Relaxed structures from a DFT study of an O vacancy near the interface of amorphous Al2O3 on amorphous InGaZn4O7

They can include metastable forms and reference structures, such as a clean host or a free molecule. Learned potentials proposed many of the starting structures, and made any amorphous part.

A periodic cell (Al104Ga22In22O309Zn88), relaxed in HSE06:
545
Lattice="11 11 0 -11 11 0 0 0 25.5228" pbc="T T T"
Zn 2.622 6.697 0.037
Zn 3.525 15.417 0.026
Zn 0.377 1.013 0.148
Al -7.356 12.295 0.068
Zn 0.58 12.398 0.059
Al -0.247 4.525 0.208
O -2.369 7.769 0.184
O 5.469 14.886 0.152
Al -0.448 15.609 0.154
Zn -0.471 18.961 0.242
Zn 5.165 8.632 0.273
O -2.414 18.741 0.251
Zn -5.918 8.666 0.362
Ga -4.283 11.524 0.448
Zn 2.211 18.016 0.398
Zn -0.394 7.893 0.456
Ga 6.682 11.455 0.472
O -5.65 15.01 0.522
O -3.946 9.75 0.564
O 6.977 9.675 0.553
In -3.392 5.848 0.683
O 3.262 8.743 0.691
Zn 3.308 3.946 0.799
O -7.798 8.896 0.783
In -3.437 16.776 0.797
O 5.979 7.135 1.369
O -4.992 7.232 1.397
Zn -2.348 13.309 1.38
Zn 8.607 13.294 1.416
O 2.978 16.631 1.422
O 2.867 5.596 1.627
O -0.515 12.558 1.741
O 3.978 12.825 1.652
O -7.178 12.977 1.705
O -0.597 1.517 1.814
O -3.251 3.972 2.038
O -0.128 4.46 1.994
O -0.19 15.471 1.968
O 0.861 18.631 2.04
O 0.717 7.658 2.114
In -3.262 8.474 2.108
In 7.736 8.457 2.116
O 6.868 12.338 2.078
O -4.121 12.354 2.077
O -3.183 14.958 2.125
In 5.707 14.184 2.23
Zn 4.447 6.486 2.406
In -5.194 14.204 2.43
Zn 4.459 17.536 2.358
Zn 2.353 8.831 2.483
Zn 1.284 16.678 2.488
Zn 1.202 5.807 2.562
O -2.423 6.58 2.567
Zn -8.645 8.935 2.616
O -2.429 17.585 2.637
Zn -0.298 10.909 2.722
Zn 10.7 10.913 2.88
O -1.497 9.39 2.961
O 1.686 10.642 2.981
O -9.344 10.716 3.044
Ga 3.051 11.946 2.997
O -1.492 20.37 2.979
Zn 0.3 2.841 3.093
Ga -8.007 12.013 3.092
Zn 0.333 13.835 3.063
O 4.885 15.886 3.282
O 4.812 4.861 3.426
Zn -0.505 18.706 3.501
In -2.141 4.829 3.646
Zn -0.556 7.751 3.615
O -7.205 7.93 3.608
O 3.754 7.918 3.604
O 6.916 9.564 3.639
O -4.058 9.593 3.651
O 2.177 13.444 3.731
In -2.059 15.829 3.695
O 2.13 2.517 3.813
O 4.379 11.018 3.843
O -6.608 11.098 3.819
Zn -4.643 11.612 3.841
Zn 6.286 11.638 3.834
O 5.538 13.542 4.332
Zn -5.722 8.935 4.448
Zn 5.236 8.946 4.442
O -5.236 13.488 4.4
O 1.942 16.458 4.38
O 1.824 5.552 4.475
O -0.816 3.457 4.627
Ga -2.344 10.018 4.606
Ga 8.596 9.984 4.608
O -0.744 14.43 4.634
In 3.437 14.863 4.571
In 3.261 3.992 4.727
O -0.713 11.19 4.743
Zn -5.26 5.723 4.84
O 10.242 11.143 4.838
O 0.917 19.379 4.833
O 0.88 8.425 4.917
Zn -5.283 16.705 4.925
O -1.123 6.343 5.033
Zn 1.065 10.374 5.031
O -1.022 17.32 5.028
Zn 2.597 18.304 5.045
Zn 2.565 7.37 5.081
O -3.458 5 5.307
Zn -10.027 10.306 5.304
O -3.426 16.041 5.333
O -3.304 11.391 5.415
O 7.628 11.402 5.361
O -4.654 7.376 5.564
O 6.309 7.373 5.593
Zn -6.719 11.519 5.707
Zn 4.219 11.478 5.722
In 0.411 15.836 5.72
In 0.284 4.87 5.762
O -2.077 8.659 5.819
O -2.105 19.621 5.806
Ga -2.882 6.879 5.925
Ga -2.909 17.87 5.931
Zn -1.586 12.48 5.987
Zn 9.37 12.477 5.994
O -6.397 15.58 6.137
O 4.605 15.634 6.061
O -5.962 9.747 6.196
O 5.028 9.739 6.205
O 2.364 11.199 6.198
O -8.578 11.266 6.192
In -4.526 14.215 6.222
In 6.42 14.212 6.175
In -0.265 18.916 6.568
O 1.756 3.622 6.659
In -0.268 7.999 6.658
O 1.788 14.569 6.677
O 3.237 18.719 6.823
O 3.227 7.713 6.857
Zn -4.392 10.786 6.926
Zn 6.577 10.795 6.915
Zn 1.509 1.68 7.03
O -5.615 12.451 7.041
O 5.335 12.459 7.01
Zn 1.499 12.648 7.037
Zn -5.67 8.135 7.241
O -2.78 13.467 7.175
O 8.169 13.453 7.152
Zn 5.295 8.131 7.252
O 0.513 6.177 7.439
Zn -8.178 9.6 7.403
O 0.562 17.161 7.415
O 0.741 20.498 7.402
Zn 2.759 9.587 7.457
O -0.304 1.474 7.607
O -0.305 12.435 7.628
O 0.779 9.374 7.694
O -2.275 17.904 7.744
O -2.298 6.916 7.751
Zn 4.676 5.105 8.014
Zn 4.664 16.114 7.953
O -4.743 15.041 8.217
O 6.235 15.042 8.178
Zn 2.328 17.789 8.226
Zn 2.288 6.818 8.262
O 6.739 9.64 8.449
Ga 1.949 3.852 8.524
O -5.417 6.747 8.54
O -4.274 9.613 8.452
Ga 1.962 14.827 8.528
Zn -1.298 2.862 8.566
O 5.591 6.752 8.557
Zn -6.766 12.195 8.583
Zn 4.228 12.187 8.591
Zn -1.28 13.861 8.574
Zn 0.052 21.816 8.633
Zn 0.05 10.824 8.701
Zn -3.707 5.629 8.831
Zn -3.99 13.369 8.827
Zn 6.99 13.385 8.814
O -7.17 10.312 8.919
O 3.828 10.304 8.939
O -8.45 13.138 8.879
O 2.543 13.112 8.905
Zn -3.694 16.633 8.86
Zn -0.773 5.73 8.985
Zn -0.759 16.727 8.954
O 3.09 5.13 9.123
In 8.312 8.518 9.135
O 3.105 16.118 9.111
In -2.689 8.523 9.163
O 0.381 4.007 9.432
O -2.228 4.47 9.354
O 0.384 15.007 9.418
O -2.214 15.475 9.366
O -1.51 10.127 9.725
O 9.507 10.122 9.678
O 2.351 18.746 9.841
O 2.405 7.703 9.919
O -5.316 12.408 9.942
O 5.686 12.409 9.936
Zn -5.308 10.246 10.103
Zn 5.694 10.247 10.103
O -2.433 13.047 10.101
O 8.559 13.045 10.084
O -9.828 10.965 10.243
O -0.536 7.118 10.304
O 1.17 10.969 10.314
O -0.538 18.124 10.273
O -3.466 7.092 10.432
Zn -5.476 7.27 10.402
Zn 5.523 7.285 10.415
O -3.463 18.103 10.428
In -8.154 9.613 10.681
In 2.846 9.611 10.709
Ga -2.437 11.378 10.848
Ga 8.573 11.368 10.812
In -8.857 12.693 10.968
In 2.153 12.692 11.002
Ga -2.576 3.677 11.123
Ga 1.101 7.26 11.098
Ga -2.575 14.687 11.125
Ga 1.102 18.258 11.064
Zn 3.469 5.115 11.237
O -6.246 8.839 11.236
Zn 3.475 16.096 11.239
O 4.769 8.853 11.262
Zn 0.409 4.397 11.403
Zn -0.224 9.967 11.441
O -3.828 10.383 11.376
O 7.189 10.38 11.363
Ga -5.599 13.481 11.397
Ga 5.407 13.463 11.409
O -4.394 14.898 11.374
O 6.608 14.884 11.373
Zn 0.401 15.404 11.386
Zn -0.216 20.956 11.387
O -7.301 14.186 11.487
O 3.709 14.176 11.498
Zn -2.016 6.956 11.746
Zn -2.005 17.959 11.732
O -7.519 11.32 11.809
O 3.498 11.316 11.832
O -1.398 4.927 11.858
O -6.05 6.136 11.95
O -1.401 15.943 11.859
O 4.947 6.145 11.961
O 1.713 16.764 12.046
O 1.207 19.813 12.036
O 1.71 5.761 12.08
O 1.203 8.81 12.072
O 0.735 2.648 12.161
O -1.222 11.426 12.204
O 9.803 11.421 12.155
O 0.728 13.665 12.16
O -1.581 19.656 12.648
O -1.579 8.65 12.671
Zn -4.526 5.296 12.792
Zn -4.525 16.309 12.796
O -2.526 2.631 12.901
O -2.53 13.646 12.899
Zn -6.265 7.849 12.977
Zn 4.747 7.857 12.995
Zn -3.241 9.582 13.031
Zn 7.758 9.584 13.026
Ga -0.804 1.957 13.118
O -5.376 12.644 13.138
O 5.642 12.627 13.145
Ga -0.802 12.982 13.139
Al -6.888 11.536 13.411
Al 4.127 11.535 13.433
O -2.991 6.238 13.622
O -2.998 17.243 13.639
Zn 0.035 8.58 13.726
Zn 0.036 19.587 13.691
Zn -1.323 5.286 13.812
Zn -1.337 16.28 13.81
O 3.027 7.538 13.904
O 3.007 18.532 13.871
Al 2.029 6.073 14.042
Al 2.004 17.071 14.039
O -4.652 8.328 14.095
O 6.359 8.33 14.123
Ga -3.878 13.426 14.118
Ga 7.13 13.414 14.129
Zn -6.686 14.251 14.08
Zn 4.32 14.256 14.107
Zn 1.562 2.694 14.161
O 2.744 4.435 14.247
Zn 1.576 13.701 14.162
O 2.739 15.435 14.234
O 0.218 17.677 14.22
O 0.251 6.671 14.265
O -6.765 9.986 14.321
O -7.82 12.66 14.283
O 3.198 12.665 14.298
O 0.174 1.246 14.441
O -0.432 3.749 14.406
O 4.245 9.99 14.358
O 0.22 12.247 14.419
O -0.453 14.737 14.407
O -4.802 15.071 14.353
O 6.2 15.061 14.351
O -3.776 10.642 14.609
O 7.244 10.643 14.615
O 1.252 20.638 14.837
Al -8.135 8.921 14.931
O 1.262 9.635 14.866
Al -3.433 7.32 14.979
Al 2.875 8.925 14.967
Al -3.415 18.322 15.003
Al -5.201 9.761 15.241
Al 5.819 9.77 15.26
Al -10.63 10.993 15.572
Al 0.389 11.015 15.572
O -3.189 12.891 15.766
O 7.827 12.887 15.778
O -1.973 7.842 15.854
O -1.939 18.821 15.873
O 4.374 5.688 16.025
O 1.867 6.016 16.02
O -1.265 10.426 15.952
O 9.732 10.4 16.007
Al -2.854 11.183 15.975
Al 8.157 11.178 15.993
O 4.346 16.689 16.018
O 1.797 16.999 15.975
Al 0.163 17.72 16.044
Al -0.22 3.781 16.122
Al 0.232 6.705 16.082
O -6.414 14.237 16.15
Al -0.23 14.796 16.125
Al -5.082 15.779 16.067
Al 5.903 15.774 16.068
Al 2.995 4.431 16.156
O -4.197 6.375 16.225
O 4.604 14.249 16.174
Al 2.953 15.455 16.157
O 1.512 3.268 16.272
O 1.502 14.268 16.266
O -4.152 17.377 16.275
O -5.665 11.146 16.536
O -0.864 5.428 16.608
O -7.801 8.408 16.568
O 3.191 8.408 16.613
O 5.36 11.171 16.556
O -0.91 16.428 16.594
O -4.632 8.893 16.684
O 6.397 8.909 16.704
O -3.582 4.161 16.988
Al -1.26 8.972 16.967
O -3.603 15.159 16.999
Al -1.27 19.946 17.035
O 0.338 8.19 17.076
O -10.091 11.558 17.061
O 0.911 11.563 17.075
Al -6.161 12.762 17.074
Al 4.849 12.783 17.116
O 0.338 19.187 17.059
O -1.138 2.902 17.265
O -1.143 13.889 17.251
Al 3.503 6.508 17.392
Al 3.543 17.49 17.425
Al 1.627 2.006 17.534
Al 1.624 13.021 17.546
Al -3.021 13.54 17.522
Al 7.984 13.534 17.537
Al -2.415 5.352 17.558
Al -2.463 16.39 17.563
O -3.242 11.003 17.715
O 7.775 11.015 17.737
Al -4.555 7.454 17.782
Al 6.444 7.48 17.823
Al 1.923 8.645 17.847
Al 1.926 19.628 17.79
O 3.105 4.72 17.948
O -7.704 12.525 17.928
O 3.292 12.534 17.942
O 3.078 15.737 17.944
Al -4.891 10.232 17.954
Al 6.116 10.263 17.975
O -4.846 13.312 18.169
O 6.181 13.341 18.202
O -5.952 6.572 18.441
O 5.004 6.623 18.438
O -3.187 6.605 18.551
O 2.388 7.17 18.627
O -3.189 17.633 18.62
O 2.456 18.213 18.62
O -1.471 9.455 18.667
O -8.812 10.012 18.789
O 2.208 10.034 18.841
O -1.539 20.355 18.75
O 1.103 2.953 18.924
O 1.098 13.973 18.926
Al -0.786 3.088 19.127
O -1.814 4.588 19.127
O -4.954 8.818 19.071
O 6.022 8.85 19.077
O -2.2 12.906 19.082
O 8.819 12.902 19.102
Al -0.803 14.101 19.11
O -1.847 15.591 19.104
Al -2.029 11.153 19.239
Al -7.667 11.285 19.191
Al 3.336 11.33 19.238
O -5.909 11.093 19.291
O 5.096 11.146 19.303
Al 8.983 11.123 19.25
Al 2.485 4.168 19.469
Al 2.496 15.216 19.508
Al -5.312 14.094 19.649
Al 5.732 14.127 19.692
O -4.55 4.709 20.028
Al 5.174 5.935 20.049
O -4.612 15.675 19.959
O 1.147 16.364 20.036
O 1.165 5.268 20.138
Al -2.823 5.662 20.141
Al -5.802 5.951 20.086
Al -0.968 8.534 20.069
O 3.939 14.121 20.119
O 0.686 19.375 20.133
O -0.271 0.323 20.195
O 0.757 8.411 20.208
O -7.106 14.091 20.163
Al -2.87 16.587 20.198
Al -1.068 19.416 20.211
Al 2.068 6.939 20.349
O -0.29 11.283 20.273
Al 2.024 18.008 20.319
Al -9.841 10.116 20.369
Al 1.194 10.162 20.441
O -1.632 7.017 20.46
O -3.219 10.825 20.541
O 7.76 10.852 20.539
Al 5.09 8.631 20.557
Al -5.914 8.656 20.552
O 3.585 16.589 20.638
O 3.567 5.585 20.655
O -8.517 11.381 20.72
O -1.684 17.892 20.718
Al -4.868 11.327 20.8
O 2.495 11.397 20.794
Al 6.114 11.369 20.824
O 3.344 8.317 20.941
O -7.64 8.377 20.945
O -0.451 14.086 20.936
O -0.416 3.069 20.983
O 5.966 7.143 21.111
O -5.037 13.055 21.053
O 5.928 13.094 21.112
O -5.12 7.171 21.19
Al 0.487 15.5 21.393
Al 0.524 4.449 21.534
Al -0.237 1.435 21.614
O -1.506 9.235 21.623
O 5.337 9.991 21.629
O -1.391 20.415 21.613
O -5.646 9.992 21.652
Al -0.25 12.496 21.662
Al -6.574 13.573 21.835
Al 4.324 13.632 21.832
O -2.747 5.64 21.99
O 2.09 14.861 22.022
O -2.821 16.19 22.006
Al -2.018 7.385 22.148
O 1.91 17.743 22.131
O 1.877 6.591 22.214
Al -2.592 10.563 22.24
Al 8.406 10.56 22.204
O -9.954 10.003 22.285
O 2.018 3.982 22.438
O 0.985 10.082 22.385
Al 3.336 5.361 22.534
Al -8.562 11.219 22.476
O -1.744 12.152 22.51
O 9.279 12.17 22.541
Al 3.271 16.372 22.487
Al -1.697 17.601 22.483
Al 2.382 11.331 22.58
Al -7.983 8.108 22.729
Al 3.048 8.113 22.718
O -7.004 12.134 22.74
O -6.307 15.049 22.727
O -0.269 16.312 22.735
O 1.139 1.493 22.837
O 3.99 12.171 22.773
O 4.693 15.087 22.818
O -0.378 5.051 22.924
O 6.842 11.4 22.947
O 1.111 12.625 22.902
O 4.339 6.928 23.011
Al 6.123 7.122 22.974
O -3.372 7.976 23.034
O -4.141 11.378 22.998
Al -5.007 7.236 23.089
O -6.759 6.846 23.166
O -3.133 18.495 23.177
Al -0.421 20.39 23.23
Al -2.167 4.723 23.342
O -0.65 7.631 23.284
Al 5.133 10.575 23.344
Al -0.388 9.414 23.395
Al -5.856 10.58 23.379
O 7.533 14.421 23.407
O -0.496 18.643 23.368
O 3.338 9.84 23.462
O -7.686 9.856 23.471
Al 7.916 12.709 23.538
Al -3.102 12.834 23.495
Al -3.193 15.388 23.52
Al 0.66 6.543 23.559
Al 0.875 17.449 23.624
Al 1.671 14.284 23.714
Al 1.688 2.897 23.793
O 8.884 9.931 23.853
O -2.026 9.997 23.901
O 5.942 8.807 23.967
Al 6.009 15.236 24.012
O -5.23 8.893 24.1
O 2.287 16.124 24.069
O -4.557 16.558 24.116
O -4.41 5.876 24.215
O 1.949 7.895 24.152
O 1.972 18.917 24.251
Al -6.01 15.562 24.413
O 3.355 5.259 24.473
Al 7.772 8.745 24.503
Al -3.252 8.91 24.572
O -7.879 13.73 24.781
O 2.97 13.739 24.779
O 0.31 14.216 24.912
O 0.42 3.034 25.026
Al 2.148 9.538 24.981
Al -8.858 9.606 24.973
O 5.08 11.381 25.049
O -2.136 15.738 25.046
O 0.29 20.743 24.997
O -1.893 4.781 25.112
O 0.328 9.539 25.09
O -5.925 11.409 25.105
O -2.94 12.519 25.235
O 0.57 6.028 25.271
O 8.038 12.467 25.255
O 2.2 11.304 25.439
O 0.305 17.161 25.364
O -8.805 11.335 25.489
Al 3.644 12.335 25.507
